Relaxed point defects in TaON (P21/c)

Each is one defect in a periodic cell, named by the atoms that it adds and removes. Nearby atoms may have rearranged, and its site needn't be the most stable one. Unless it was free, the lattice is the bulk crystal's, which may come from another functional.

One interstitial C atom (CN32O32Ta32, charge +4), loosely relaxed in r2SCAN:
97
Lattice="-1.7299 0 10.2272 9.0779 0 5.1073 -0.8649 10.0696 5.1136" pbc="T T T"
Ta 0.653 0.007 1.44
C 2.651 1.406 2.347
N -0.162 3.757 2.653
O 1.821 0.986 3.295
Ta 0.258 2.399 4.096
O 2.062 3.371 4.304
N 3.894 1.175 5.047
N -0.633 3.817 5.205
N 4.363 3.798 5.197
N -0.68 8.796 5.179
O 1.174 1.616 5.861
O 6.178 1.649 5.922
O 1.161 6.693 5.884
Ta 2.878 2.734 6.212
Ta 7.895 2.719 6.233
Ta 2.865 7.779 6.2
Ta 4.9 5.259 6.545
Ta -0.112 0.22 6.582
Ta 4.907 0.22 6.606
Ta -0.087 5.285 6.554
O 6.62 4.17 6.847
O 1.611 4.157 6.862
O 1.569 9.176 6.926
N 3.395 1.293 7.582
N 8.445 1.271 7.601
N 3.415 6.351 7.552
N -1.061 3.761 7.739
N 3.929 3.753 7.73
N -1.054 8.754 7.781
N 3.911 8.83 7.78
O 0.748 5.939 8.431
O 5.707 5.894 8.438
O 0.712 0.919 8.508
O 5.715 0.869 8.461
Ta 7.412 4.825 8.735
Ta 2.469 4.876 8.701
Ta -0.566 2.359 9.039
Ta 2.534 9.668 8.957
Ta 4.472 2.301 9.077
Ta 4.477 7.303 9.113
Ta -0.54 7.297 9.15
O 1.187 3.418 9.447
O 6.178 3.375 9.394
O 6.135 8.44 9.401
O 1.168 8.447 9.5
N 7.916 1.227 10.141
N 2.964 6.281 10.124
N 7.938 6.258 10.106
N 2.954 1.276 10.165
N 3.589 3.902 10.24
N -1.445 3.791 10.319
N -1.467 8.841 10.334
N 3.542 8.765 10.406
O 5.241 1.676 10.998
O 0.299 6.677 11.014
O 5.293 6.676 10.984
Ta 2.18 2.952 11.157
Ta 6.943 2.748 11.313
Ta 6.953 7.732 11.319
O 0.349 1.673 11.43
Ta 1.999 7.755 11.391
Ta 4.049 0.196 11.642
Ta -0.943 5.252 11.677
Ta 4.055 5.307 11.692
O 0.818 4.206 11.963
O 5.727 4.182 11.988
O 0.736 9.203 12.037
O 5.747 9.195 11.999
N 7.463 1.31 12.665
N 2.228 1.393 12.722
N 2.556 6.315 12.695
N 7.506 6.316 12.68
N 3.134 3.726 12.84
N -1.957 8.806 12.896
N 3.04 8.789 12.917
O 4.721 0.891 13.527
O -0.117 5.898 13.568
O 4.855 5.923 13.569
Ta 1.591 4.819 13.867
Ta 6.545 4.819 13.883
Ta 1.562 9.868 13.892
Ta 6.551 9.851 13.901
Ta -1.39 7.313 14.212
Ta 3.589 7.338 14.245
Ta 3.605 2.359 14.311
O 5.301 8.425 14.546
O 5.313 3.374 14.566
O 0.307 8.446 14.567
N 7.155 1.216 15.231
N 2.099 6.26 15.234
N 7.073 6.253 15.237
N 2.623 8.859 15.452
O 4.404 6.708 16.132
Ta 6.126 7.777 16.43
O 4.85 9.254 17.043
N 6.658 6.332 17.776
Ta 5.652 9.87 18.98

One interstitial C atom (CN32O32Ta32), loosely relaxed in r2SCAN:
97
Lattice="-1.7299 0 10.2272 9.0779 0 5.1073 -0.8649 10.0696 5.1136" pbc="T T T"
Ta 0.789 0.238 1.452
N -0.216 3.74 2.677
O 1.608 0.867 3.344
Ta 0.344 2.289 4.008
O 2.052 3.369 4.353
N 3.855 1.202 5.002
N -0.614 3.806 5.22
N 4.372 3.807 5.183
N -0.605 8.845 5.221
O 1.173 1.614 5.898
O 6.141 1.645 5.901
O 1.168 6.679 5.911
Ta 2.899 2.708 6.168
Ta 7.856 2.736 6.215
Ta 2.888 7.786 6.22
Ta 4.894 5.253 6.546
Ta -0.09 0.219 6.568
Ta 4.892 0.212 6.566
Ta -0.113 5.27 6.553
O 1.59 4.125 6.83
O 6.599 4.174 6.863
O 1.626 9.19 6.893
N 3.402 1.27 7.552
N 8.384 1.284 7.56
N 3.425 6.341 7.572
N 3.935 3.708 7.674
N -1.021 3.748 7.782
N -1.028 8.783 7.788
N 3.946 8.788 7.787
O 5.714 0.882 8.444
O 0.745 5.916 8.424
O 0.711 0.809 8.457
O 5.694 5.888 8.473
Ta 2.421 4.804 8.568
Ta 7.411 4.807 8.777
Ta 2.455 9.838 8.765
Ta -0.506 2.284 9.115
Ta 4.462 2.299 9.083
Ta -0.516 7.331 9.141
Ta 4.483 7.337 9.133
O 1.229 3.223 9.328
O 6.182 3.373 9.423
O 6.169 8.417 9.413
O 1.202 8.412 9.455
N 7.943 1.227 10.117
N 2.992 1.276 10.109
N 7.936 6.267 10.127
N 3.632 3.938 10.222
N 2.979 6.217 10.209
N -1.453 3.799 10.347
N -1.468 8.836 10.336
N 3.49 8.795 10.341
C 2.534 4.883 10.584
O 0.32 1.65 11.021
O 5.272 1.679 11.003
O 0.327 6.645 11.028
O 5.316 6.716 11.028
Ta 7.002 2.737 11.33
Ta 1.981 2.865 11.273
Ta 7.009 7.782 11.342
Ta 2.007 7.793 11.382
Ta 4.01 0.276 11.681
Ta -0.959 5.257 11.72
Ta 4.112 5.291 11.829
O 5.764 4.149 12.046
O 0.751 9.182 12.011
O 5.744 9.204 11.995
O 0.615 4.06 12.146
N 2.533 1.325 12.66
N 7.514 1.288 12.67
N 7.509 6.326 12.695
N 2.522 6.362 12.76
N 3.077 3.747 12.894
N -1.909 8.778 12.891
N 3.076 8.805 12.905
O 4.855 0.884 13.559
O -0.14 5.914 13.595
O 4.858 5.923 13.644
Ta 1.589 4.806 13.888
Ta 6.594 4.798 13.924
Ta 6.567 9.842 13.887
Ta 1.584 9.872 13.901
Ta 3.59 2.293 14.22
Ta -1.387 7.333 14.248
Ta 3.564 7.36 14.278
O 5.314 3.388 14.553
O 0.336 8.419 14.563
O 5.301 8.439 14.557
N 7.079 1.222 15.238
N 2.099 6.261 15.267
N 7.09 6.266 15.254
N 2.618 8.87 15.458
O 4.404 6.708 16.156
Ta 6.122 7.786 16.453
O 4.87 9.221 17.102
N 6.634 6.327 17.803
Ta 5.7 9.852 18.994

One interstitial C atom (CN32O32Ta32, charge +3, atomic moments summing to 0.7 μB), loosely relaxed in r2SCAN:
97
Lattice="-1.7299 0 10.2272 9.0779 0 5.1073 -0.8649 10.0696 5.1136" pbc="T T T"
Ta 0.695 0.043 1.443
N -0.166 3.759 2.655
O 1.86 1.066 3.246
Ta 0.279 2.387 4.079
O 2.04 3.419 4.335
N 3.887 1.186 5.026
N -0.629 3.812 5.212
N 4.365 3.794 5.197
N -0.667 8.805 5.199
O 1.183 1.605 5.844
O 6.18 1.64 5.911
O 1.163 6.676 5.883
Ta 2.881 2.738 6.21
Ta 7.893 2.72 6.229
Ta 2.868 7.769 6.214
Ta 4.895 5.251 6.545
Ta -0.111 0.227 6.579
Ta 4.902 0.227 6.591
Ta -0.09 5.28 6.56
O 1.604 4.143 6.882
O 6.616 4.161 6.855
O 1.576 9.131 6.971
N 3.4 1.291 7.567
N 8.455 1.268 7.593
N 3.41 6.323 7.554
N 3.928 3.747 7.738
N -1.066 3.759 7.75
N -1.046 8.766 7.788
N 3.931 8.773 7.789
O 0.745 5.942 8.437
O 5.709 5.891 8.442
O 0.717 0.926 8.486
O 5.719 0.88 8.451
Ta 7.412 4.821 8.746
Ta 2.467 4.863 8.717
Ta 2.53 9.683 8.909
Ta 4.465 2.298 9.085
Ta -0.559 2.352 9.052
Ta -0.541 7.305 9.149
Ta 4.473 7.294 9.118
O 1.181 3.421 9.448
O 6.172 3.382 9.408
O 6.142 8.435 9.425
O 1.159 8.47 9.506
N 7.921 1.237 10.131
N 2.959 1.28 10.132
N 2.957 6.284 10.126
N 7.936 6.258 10.114
N -1.453 3.796 10.323
N 3.569 3.891 10.263
N -1.483 8.847 10.34
N 3.534 8.78 10.393
O 5.246 1.663 10.999
O 0.289 6.696 11.012
O 5.289 6.672 10.999
Ta 2.125 2.933 11.19
O 0.443 1.538 11.294
Ta 6.943 2.748 11.316
Ta 6.958 7.743 11.329
Ta 1.999 7.77 11.383
Ta 4.001 0.222 11.649
Ta -0.958 5.27 11.674
Ta 4.039 5.303 11.691
O 0.787 4.238 11.95
O 5.717 4.175 11.997
O 0.732 9.202 12.042
O 5.742 9.192 12.008
C 1.002 1.539 12.551
N 2.346 1.254 12.679
N 7.469 1.309 12.665
N 2.546 6.325 12.691
N 7.504 6.317 12.683
N 3.096 3.729 12.852
N -1.947 8.808 12.902
N 3.041 8.795 12.915
O 4.754 0.891 13.533
O -0.124 5.921 13.56
O 4.844 5.922 13.573
Ta 1.581 4.816 13.868
Ta 6.538 4.819 13.888
Ta 1.561 9.868 13.896
Ta 6.55 9.852 13.901
Ta -1.393 7.318 14.221
Ta 3.579 7.339 14.246
Ta 3.597 2.336 14.281
O 5.307 3.374 14.563
O 5.29 8.435 14.555
O 0.299 8.456 14.584
N 7.157 1.218 15.233
N 2.097 6.258 15.233
N 7.062 6.262 15.236
N 2.612 8.861 15.456
O 4.399 6.699 16.131
Ta 6.106 7.793 16.443
O 4.837 9.234 17.082
N 6.642 6.34 17.785
Ta 5.656 9.859 18.984

One interstitial C atom (CN64O64Ta64, charge +1, atomic moments summing to 0.7 μB), relaxed in r2SCAN:
193
Lattice="-8.213 0 -10.2209 9.9429 -10.0696 -0.0063 -9.9429 -10.0696 0.0063" pbc="T T T"
N -7.948 -16.333 -10.109
N -2.993 -11.371 -10.102
N -12.93 -11.269 -10.107
N -7.943 -11.304 -10.111
N -7.932 -6.264 -10.113
N -2.978 -6.271 -10.12
N -7.95 -1.223 -10.115
C -3.881 -15.264 -9.872
O -6.159 -18.471 -9.439
O -6.161 -13.502 -9.423
O -1.189 -13.451 -9.418
O -11.149 -13.445 -9.419
O -11.143 -8.386 -9.442
O -6.168 -8.435 -9.431
O -1.201 -8.432 -9.434
O -6.171 -3.379 -9.425
Ta -14.442 -7.202 -9.166
Ta -9.434 -17.394 -9.11
Ta -9.44 -12.353 -9.105
Ta -14.399 -12.344 -9.11
Ta -4.492 -12.347 -9.066
Ta -9.4 -7.339 -9.118
Ta -4.454 -7.33 -9.12
Ta -9.404 -2.289 -9.105
Ta -2.454 -9.859 -8.766
Ta -12.416 -9.797 -8.765
Ta -7.439 -9.842 -8.765
Ta 2.527 -9.823 -8.779
Ta -7.415 -4.806 -8.766
Ta -2.459 -4.806 -8.771
Ta -7.448 -14.887 -8.731
O -10.693 -15.969 -8.453
Ta -2.319 -14.845 -8.538
O -0.737 -10.951 -8.456
O -10.69 -10.918 -8.451
O -5.7 -5.9 -8.464
O -5.735 -10.95 -8.435
O -15.657 -10.926 -8.448
O -10.655 -5.938 -8.374
O -5.854 -16.069 -8.297
N -8.922 -13.808 -7.754
N -8.908 -8.78 -7.766
N -3.931 -8.783 -7.774
N 1.041 -8.78 -7.774
N -13.888 -8.725 -7.781
N -8.901 -3.748 -7.753
N -3.936 -3.732 -7.767
N -3.921 -13.773 -7.695
N -8.389 -11.353 -7.555
N 1.575 -11.352 -7.563
N -13.354 -11.333 -7.556
N -8.348 -6.327 -7.556
N -3.404 -6.324 -7.577
N -8.42 -16.394 -7.539
N -3.399 -16.377 -7.534
N -3.414 -11.336 -7.541
O -6.611 -14.213 -6.85
O -11.576 -9.179 -6.88
O -6.601 -9.199 -6.887
O -1.621 -9.199 -6.893
O 3.342 -9.177 -6.886
O -6.597 -4.158 -6.878
O -1.643 -4.158 -6.875
O -1.598 -14.214 -6.781
Ta -14.827 -10.262 -6.567
Ta -9.872 -10.292 -6.557
Ta -4.898 -10.294 -6.556
Ta 0.093 -10.293 -6.564
Ta -4.88 -5.253 -6.579
Ta -9.874 -15.324 -6.548
Ta -4.905 -15.337 -6.533
Ta -9.809 -5.283 -6.518
Ta -2.896 -17.846 -6.208
Ta -7.87 -12.807 -6.198
Ta -2.915 -12.774 -6.15
Ta 2.095 -12.802 -6.216
Ta -7.854 -7.788 -6.216
Ta -2.871 -7.776 -6.236
Ta 2.077 -7.771 -6.207
Ta -2.894 -2.726 -6.22
O -11.124 -11.706 -5.891
O -6.152 -11.706 -5.883
O -1.182 -11.694 -5.878
O -11.113 -6.67 -5.87
O -6.13 -6.697 -5.929
O -1.173 -6.686 -5.902
O -6.143 -1.626 -5.896
O -6.166 -16.74 -5.831
N -4.369 -18.902 -5.206
N -9.344 -13.874 -5.198
N -4.384 -13.878 -5.176
N 0.6 -13.863 -5.206
N -9.34 -8.837 -5.21
N -4.351 -8.844 -5.228
N 0.605 -8.842 -5.214
N -4.369 -3.802 -5.213
N -3.847 -16.33 -4.992
N -8.817 -11.294 -5
N -3.854 -11.294 -4.99
N 1.132 -11.298 -5.003
N -8.8 -6.271 -4.999
N -3.82 -6.256 -5.048
N 1.124 -6.261 -4.995
N -3.845 -1.215 -5.006
O -2.06 -18.495 -4.314
O -7.044 -13.454 -4.3
O 2.913 -13.464 -4.342
O -2.075 -13.441 -4.287
O -7.021 -8.448 -4.341
O -2.061 -8.429 -4.327
O 2.907 -8.436 -4.312
O -2.06 -3.385 -4.324
Ta -5.291 -7.38 -4.082
Ta -5.325 -17.394 -3.988
Ta -10.288 -12.358 -3.999
Ta -5.334 -12.366 -3.981
Ta -0.355 -12.35 -3.996
Ta -10.298 -7.326 -3.994
Ta -0.344 -7.334 -4.005
Ta -5.317 -2.276 -4.027
Ta 1.607 -14.856 -3.683
Ta -3.314 -9.85 -3.651
Ta -8.295 -9.848 -3.654
Ta 1.655 -9.846 -3.656
Ta 6.627 -9.836 -3.661
Ta -3.293 -4.816 -3.691
Ta -3.33 -14.878 -3.636
Ta 1.648 -4.81 -3.649
O -6.615 -5.94 -3.43
O -1.598 -5.904 -3.354
O -6.583 -15.977 -3.316
O -1.613 -15.975 -3.331
O 3.369 -10.953 -3.335
O -11.549 -10.941 -3.333
O -6.581 -10.942 -3.33
O -1.606 -10.937 -3.324
N -9.776 -8.782 -2.653
N -4.795 -8.797 -2.673
N 0.178 -8.788 -2.655
N 5.14 -8.796 -2.653
N -4.79 -3.743 -2.668
N 0.166 -3.746 -2.651
N -4.81 -13.815 -2.633
N 0.152 -13.81 -2.65
N -4.271 -6.372 -2.55
N 0.692 -16.384 -2.454
N -4.277 -16.399 -2.439
N -9.245 -11.36 -2.444
N -4.275 -11.358 -2.439
N 0.701 -11.363 -2.441
N 5.684 -11.376 -2.447
N 0.698 -6.331 -2.446
O 2.479 -14.22 -1.834
O -7.485 -9.227 -1.767
O -2.489 -9.189 -1.769
O 2.478 -9.219 -1.758
O 7.448 -9.206 -1.767
O -2.51 -4.184 -1.76
O 2.467 -4.168 -1.752
O -2.507 -14.234 -1.745
Ta -5.794 -5.276 -1.749
Ta -5.755 -15.33 -1.437
Ta -0.791 -15.331 -1.437
Ta -10.716 -10.288 -1.446
Ta -5.757 -10.279 -1.44
Ta -0.774 -10.304 -1.445
Ta 4.19 -10.319 -1.448
Ta -0.77 -5.264 -1.447
Ta 1.217 -17.846 -1.113
Ta -3.761 -12.806 -1.087
Ta 1.203 -12.815 -1.088
Ta 6.229 -12.808 -1.104
Ta -3.728 -7.788 -1.131
Ta 1.227 -7.784 -1.103
Ta 6.186 -7.787 -1.1
Ta 1.22 -2.74 -1.097
O -6.983 -6.779 -0.884
O -2.044 -16.758 -0.782
O -7.01 -11.714 -0.777
O -2.043 -11.704 -0.778
O 2.931 -11.742 -0.767
O -2.016 -6.688 -0.792
O 2.936 -6.697 -0.788
O -2.041 -1.668 -0.8
N -0.261 -18.91 -0.099
N -5.237 -13.872 -0.088
N -0.268 -13.874 -0.091
N 4.715 -8.879 -0.1
N -5.214 -8.788 -0.117
N -0.262 -8.844 -0.101
N -0.263 -3.809 -0.094
N 4.662 -13.953 -0.036
N -4.582 -6.13 0.001

One interstitial Co atom (CoN32O32Ta32, charge +3), loosely relaxed in r2SCAN:
97
Lattice="-1.7299 0 10.2272 9.0779 0 5.1073 -0.8649 10.0696 5.1136" pbc="T T T"
Ta 0.796 0.218 1.457
N -0.192 3.736 2.689
O 1.63 0.878 3.331
Ta 0.355 2.274 4.025
O 2.06 3.377 4.344
N 3.857 1.219 5.01
N -0.61 3.793 5.232
N 4.362 3.799 5.246
N -0.59 8.844 5.219
O 1.196 1.614 5.89
O 6.161 1.631 5.917
O 1.21 6.654 5.851
Ta 2.912 2.692 6.213
Ta 7.86 2.72 6.231
Ta 2.898 7.79 6.18
Ta 4.952 5.261 6.526
Ta -0.075 0.233 6.577
Ta 4.927 0.217 6.552
Ta -0.094 5.274 6.552
O 1.62 4.112 6.866
O 6.607 4.151 6.904
O 1.643 9.177 6.886
N 3.465 6.309 7.474
N 3.447 1.23 7.566
N 8.394 1.271 7.575
N 3.964 3.686 7.785
N -1.035 3.766 7.799
N -1.013 8.775 7.769
N 3.947 8.757 7.759
O 0.784 5.985 8.345
O 0.795 0.942 8.463
O 5.734 0.865 8.46
O 5.711 5.898 8.459
Ta 2.512 4.832 8.564
Ta 7.408 4.802 8.802
Ta 2.463 9.834 8.768
Ta 4.517 2.231 9.108
Ta -0.508 2.314 9.144
Ta -0.52 7.316 9.085
Ta 4.482 7.339 9.088
O 6.176 8.424 9.429
O 6.126 3.417 9.486
O 1.128 3.618 9.546
O 1.182 8.443 9.468
N 2.936 6.307 10.034
N 7.946 1.222 10.135
N 3.004 1.262 10.123
N 7.951 6.265 10.128
N -1.425 8.832 10.334
N 3.526 8.847 10.316
N -1.488 3.806 10.359
N 3.306 3.97 10.406
Co 1.739 5.155 10.92
O 0.337 1.634 11.004
O 5.277 1.674 11.017
O 0.382 6.505 10.957
O 5.3 6.69 10.986
Ta 7.017 7.79 11.322
Ta 2.032 7.863 11.294
Ta 2.048 2.609 11.37
Ta 7.021 2.73 11.351
Ta 4.067 0.215 11.698
Ta -1.062 5.234 11.741
Ta 4.165 5.283 11.697
O 5.737 4.131 12.046
O 0.76 9.179 12.017
O 5.744 9.177 12.02
O 0.702 4.086 12.064
N 2.422 6.156 12.429
N 2.58 1.226 12.7
N 7.541 1.296 12.696
N 7.491 6.319 12.676
N 3.053 3.7 12.931
N 3.073 8.695 12.877
N -1.87 8.788 12.896
O -0.124 5.907 13.544
O 4.88 0.878 13.577
O 4.817 5.937 13.577
Ta 1.589 4.76 13.932
Ta 6.571 4.8 13.92
Ta 1.598 9.847 13.886
Ta 6.61 9.839 13.893
Ta 3.614 2.279 14.247
Ta -1.368 7.317 14.239
Ta 3.654 7.386 14.281
O 5.297 3.404 14.581
O 0.344 8.445 14.551
O 5.315 8.459 14.6
N 2.184 6.286 15.138
N 7.106 1.241 15.241
N 7.091 6.279 15.248
N 2.662 8.872 15.438
O 4.444 6.705 16.148
Ta 6.163 7.799 16.461
O 4.898 9.212 17.122
N 6.613 6.331 17.814
Ta 5.722 9.849 19.007

One interstitial Co atom (CoN32O32Ta32, charge +1, atomic moments summing to 2 μB), loosely relaxed in r2SCAN:
97
Lattice="-1.7299 0 10.2272 9.0779 0 5.1073 -0.8649 10.0696 5.1136" pbc="T T T"
Ta 0.689 0.223 1.507
N -0.159 3.76 2.661
O 1.6 0.881 3.336
Ta 0.351 2.304 4.013
O 2.068 3.408 4.322
N 3.857 1.244 4.978
N -0.592 3.819 5.22
N 4.38 3.819 5.206
N -0.617 8.851 5.237
O 1.188 1.648 5.888
O 6.152 1.666 5.881
O 1.19 6.666 5.89
Ta 2.895 2.762 6.202
Ta 7.864 2.764 6.209
Ta 2.913 7.716 6.217
Ta 4.918 0.243 6.538
Ta -0.087 0.247 6.567
Ta -0.076 5.273 6.57
Ta 4.911 5.26 6.568
O 1.634 4.164 6.89
O 6.61 4.174 6.883
O 1.523 9.087 6.971
N 3.44 1.301 7.523
N 8.34 1.312 7.578
N 3.431 6.308 7.575
N -1.031 3.763 7.777
N 3.94 3.752 7.764
N -1.071 8.794 7.8
N 3.923 8.782 7.781
O 0.762 0.921 8.431
O 5.716 0.889 8.446
O 0.753 5.932 8.453
O 5.73 5.92 8.456
Ta 2.463 4.826 8.769
Ta 7.441 4.824 8.775
Ta 2.451 9.826 8.81
Ta -0.529 2.316 9.111
Ta 4.473 2.316 9.105
Ta -0.52 7.333 9.135
Ta 4.467 7.337 9.116
O 6.18 3.408 9.434
O 6.168 8.442 9.441
O 1.2 3.417 9.456
O 1.188 8.439 9.469
N 7.952 1.243 10.128
N 3 1.282 10.079
N 2.98 6.288 10.123
N 7.953 6.278 10.126
N -1.464 3.822 10.33
N 3.53 3.852 10.318
N -1.473 8.852 10.347
N 3.504 8.853 10.33
Co 1.621 0.25 10.959
O 0.27 1.689 11.046
O 5.306 1.665 10.996
O 0.312 6.684 11.014
O 5.286 6.698 11.014
Ta 2.048 2.842 11.327
Ta 7.006 2.766 11.327
Ta 2.035 7.771 11.328
Ta 6.99 7.782 11.336
Ta 4.096 0.243 11.681
Ta -0.95 5.279 11.686
Ta 4.042 5.292 11.679
O 0.772 4.195 12.007
O 5.741 4.177 11.998
O 0.764 9.193 11.997
O 5.739 9.211 11.995
N 2.517 1.275 12.607
N 7.51 1.304 12.678
N 2.549 6.326 12.687
N 7.523 6.334 12.682
N 3.083 3.76 12.883
N -1.895 8.802 12.905
N 3.106 8.769 12.863
O 4.848 0.892 13.564
O -0.108 5.941 13.572
O 4.859 5.934 13.569
Ta 1.64 9.868 13.772
Ta 1.593 4.827 13.891
Ta 6.564 4.823 13.887
Ta 6.54 9.856 13.908
Ta 3.595 2.306 14.22
Ta -1.377 7.344 14.247
Ta 3.598 7.337 14.237
O 5.3 3.409 14.551
O 5.292 8.446 14.568
O 0.311 8.485 14.591
N 7.077 1.243 15.237
N 2.119 6.274 15.242
N 7.081 6.276 15.238
N 2.619 8.881 15.438
O 4.418 6.696 16.129
Ta 6.143 7.784 16.454
O 4.88 9.19 17.127
N 6.659 6.338 17.797
Ta 5.705 9.852 19.014

One interstitial Co atom (CoN32O32Ta32, charge -1), loosely relaxed in r2SCAN:
97
Lattice="-1.7299 0 10.2272 9.0779 0 5.1073 -0.8649 10.0696 5.1136" pbc="T T T"
Ta 0.805 0.231 1.436
N -0.181 3.746 2.665
O 1.629 0.885 3.329
Ta 0.361 2.289 4.007
O 2.069 3.39 4.356
N 3.846 1.24 5.007
N -0.588 3.806 5.219
N 4.385 3.801 5.223
N -0.591 8.826 5.211
O 1.177 1.65 5.903
O 6.162 1.645 5.892
O 1.184 6.673 5.896
Ta 2.899 2.743 6.228
Ta 7.871 2.744 6.21
Ta 2.903 7.765 6.229
Ta -0.075 0.225 6.565
Ta 4.91 0.245 6.565
Ta -0.076 5.259 6.561
Ta 4.891 5.253 6.58
O 1.633 4.159 6.893
O 6.609 4.158 6.874
O 1.643 9.182 6.884
N 3.416 1.285 7.561
N 8.404 1.286 7.553
N 3.407 6.316 7.585
N -1.014 3.74 7.773
N 3.957 3.738 7.755
N -1.028 8.779 7.764
N 3.955 8.768 7.778
O 5.753 0.867 8.432
O 0.746 5.933 8.444
O 0.739 0.838 8.453
O 5.72 5.905 8.451
Ta 2.432 4.784 8.781
Ta 7.43 4.808 8.772
Ta 2.484 9.86 8.755
Ta -0.513 2.27 9.12
Ta 4.478 2.29 9.104
Ta -0.519 7.346 9.104
Ta 4.435 7.307 9.148
O 1.221 3.278 9.384
O 6.213 3.363 9.42
O 1.219 8.447 9.437
O 6.175 8.406 9.423
N 3.008 1.206 10.123
N 7.969 1.226 10.107
N 7.959 6.259 10.115
N 2.932 6.256 10.152
N 3.645 3.734 10.282
N -1.463 3.782 10.322
N -1.465 8.845 10.322
N 3.539 8.87 10.317
O 0.334 1.601 10.985
O 5.32 1.604 11
O 5.288 6.665 10.989
O 0.222 6.85 11.071
Co 1.544 5.439 11.166
Ta 7.013 2.734 11.323
Ta 2.088 2.78 11.274
Ta 6.999 7.767 11.313
Ta 2.056 7.873 11.352
Ta 4.045 0.216 11.675
Ta -0.958 5.238 11.689
Ta 4.027 5.222 11.689
O 5.749 4.116 12.001
O 5.748 9.186 11.982
O 0.795 9.255 12.002
O 0.678 4.018 12.062
N 2.575 1.291 12.665
N 7.523 1.277 12.669
N 2.536 6.349 12.698
N 7.517 6.318 12.66
N 3.083 3.743 12.916
N -1.881 8.774 12.881
N 3.106 8.808 12.904
O 4.869 0.862 13.564
O -0.119 5.884 13.574
O 4.862 5.902 13.557
Ta 1.607 4.794 13.924
Ta 6.579 4.798 13.878
Ta 1.603 9.849 13.902
Ta 6.575 9.843 13.873
Ta 3.602 2.284 14.226
Ta -1.368 7.318 14.228
Ta 3.602 7.321 14.241
O 5.315 3.385 14.549
O 0.353 8.407 14.545
O 5.318 8.416 14.541
N 7.078 1.205 15.23
N 7.089 6.252 15.209
N 2.112 6.255 15.26
N 2.65 8.822 15.45
O 4.426 6.674 16.118
Ta 6.147 7.764 16.435
O 4.889 9.176 17.106
N 6.639 6.323 17.792
Ta 5.705 9.822 18.994

One interstitial Co atom (CoN32O32Ta32, atomic moments summing to 1 μB), loosely relaxed in r2SCAN:
97
Lattice="-1.7299 0 10.2272 9.0779 0 5.1073 -0.8649 10.0696 5.1136" pbc="T T T"
Ta 0.693 0.227 1.501
N -0.158 3.759 2.659
O 1.59 0.871 3.351
Ta 0.349 2.308 4.016
O 2.07 3.4 4.324
N 3.844 1.241 5.006
N -0.599 3.818 5.218
N 4.378 3.808 5.214
N -0.614 8.851 5.226
O 1.181 1.653 5.91
O 6.147 1.661 5.881
O 1.196 6.67 5.877
Ta 2.897 2.753 6.219
Ta 7.86 2.76 6.208
Ta 2.945 7.823 6.173
Ta -0.078 0.237 6.579
Ta 4.901 0.239 6.557
Ta -0.063 5.289 6.556
Ta 4.904 5.269 6.56
O 1.638 4.167 6.885
O 6.609 4.163 6.883
O 1.524 9.096 6.951
N 3.418 1.295 7.561
N 8.335 1.316 7.582
N 3.433 6.342 7.553
N -1.03 3.759 7.769
N 3.947 3.751 7.77
N -1.069 8.797 7.794
N 3.934 8.801 7.79
O 5.713 0.883 8.45
O 0.758 5.937 8.446
O 0.748 0.893 8.491
O 5.727 5.916 8.451
Ta 2.475 4.841 8.753
Ta 7.432 4.812 8.77
Ta 2.451 9.838 8.816
Ta -0.53 2.325 9.111
Ta 4.448 2.3 9.133
Ta -0.516 7.335 9.13
Ta 4.463 7.337 9.106
O 1.207 3.423 9.446
O 6.174 3.391 9.425
O 6.17 8.439 9.433
O 1.191 8.442 9.467
N 2.952 1.243 10.119
N 7.956 1.239 10.131
N 2.98 6.291 10.116
N 7.947 6.272 10.118
N -1.473 3.826 10.327
N 3.53 3.852 10.313
N -1.459 8.857 10.347
N 3.507 8.853 10.328
O 5.283 1.651 10.99
O 0.308 6.697 11.015
O 5.29 6.697 11.003
Co 1.532 0.409 11.095
O 0.196 1.804 11.094
Ta 6.998 2.751 11.321
Ta 2.041 2.862 11.336
Ta 2.034 7.78 11.332
Ta 6.992 7.788 11.329
Ta 4.032 0.204 11.672
Ta -0.95 5.279 11.683
Ta 4.044 5.294 11.674
O 0.782 4.231 12.006
O 5.744 4.168 11.984
O 0.774 9.205 12.013
O 5.74 9.213 11.985
N 2.496 1.303 12.646
N 7.514 1.299 12.675
N 2.549 6.327 12.674
N 7.532 6.337 12.671
N 3.092 3.774 12.891
N -1.889 8.795 12.902
N 3.108 8.773 12.853
O 4.841 0.888 13.549
O 4.882 5.912 13.546
O -0.119 5.922 13.571
Ta 1.596 4.832 13.901
Ta 6.57 4.821 13.875
Ta 1.633 9.828 13.85
Ta 6.545 9.859 13.905
Ta 3.593 2.301 14.222
Ta -1.378 7.33 14.243
Ta 3.615 7.327 14.219
O 5.303 3.4 14.543
O 0.345 8.415 14.543
O 5.341 8.41 14.538
N 7.068 1.237 15.226
N 2.132 6.263 15.237
N 7.094 6.275 15.227
N 2.778 8.789 15.386
O 4.448 6.658 16.116
Ta 6.143 7.785 16.446
O 4.878 9.176 17.114
N 6.657 6.333 17.792
Ta 5.7 9.851 18.999
